Relaxed structures from a DFT study of gaseous SiCpF; name: (cyclopentadienyl)fluorosilicon

They can include metastable forms and fragments. An ion may have rearranged or come apart. Learned potentials proposed many of the starting structures.

The neutral form of SiCpF (5 C, 1 F, 5 H and 1 Si atoms, singlet), relaxed in ωB97X-D3(BJ):
12
pbc="F F F"
Si -0.088 -1.63 0.554
C 0.648 0.129 -1.181
C -0.706 -0.084 -0.813
C -0.858 0.384 0.538
C 0.407 0.874 0.957
C 1.317 0.715 -0.097
H 1.09 -0.163 -2.123
H -1.502 -0.444 -1.449
H -1.788 0.437 1.086
H 0.632 1.254 1.944
H 2.375 0.931 -0.053
F -1.527 -2.404 0.637

The cation of SiCpF (5 C, 1 F, 5 H and 1 Si atoms, charge +1, doublet), relaxed in ωB97X-D3(BJ):
12
pbc="F F F"
Si 0.472 -0.857 0.907
C -0.15 -0.674 -1.193
C -1.26 -0.412 -0.366
C -0.906 0.649 0.536
C 0.415 1.079 0.21
C 0.911 0.219 -0.814
H -0.067 -1.473 -1.916
H -2.184 -0.973 -0.34
H -1.534 1.064 1.312
H 0.983 1.835 0.734
H 1.902 0.251 -1.244
F 1.419 -0.707 2.173

The anion of SiCpF (5 C, 1 F, 5 H and 1 Si atoms, charge -1, doublet), relaxed in ωB97X-D3(BJ):
12
pbc="F F F"
Si -0.429 -1.841 1.203
C 0.664 0.307 -1.289
C -0.586 -0.104 -0.897
C -0.724 0.123 0.532
C 0.499 0.796 0.935
C 1.34 0.859 -0.147
H 1.103 0.167 -2.271
H -1.331 -0.592 -1.511
H -1.685 0.337 0.99
H 0.726 1.107 1.947
H 2.361 1.222 -0.137
F -1.938 -2.381 0.645
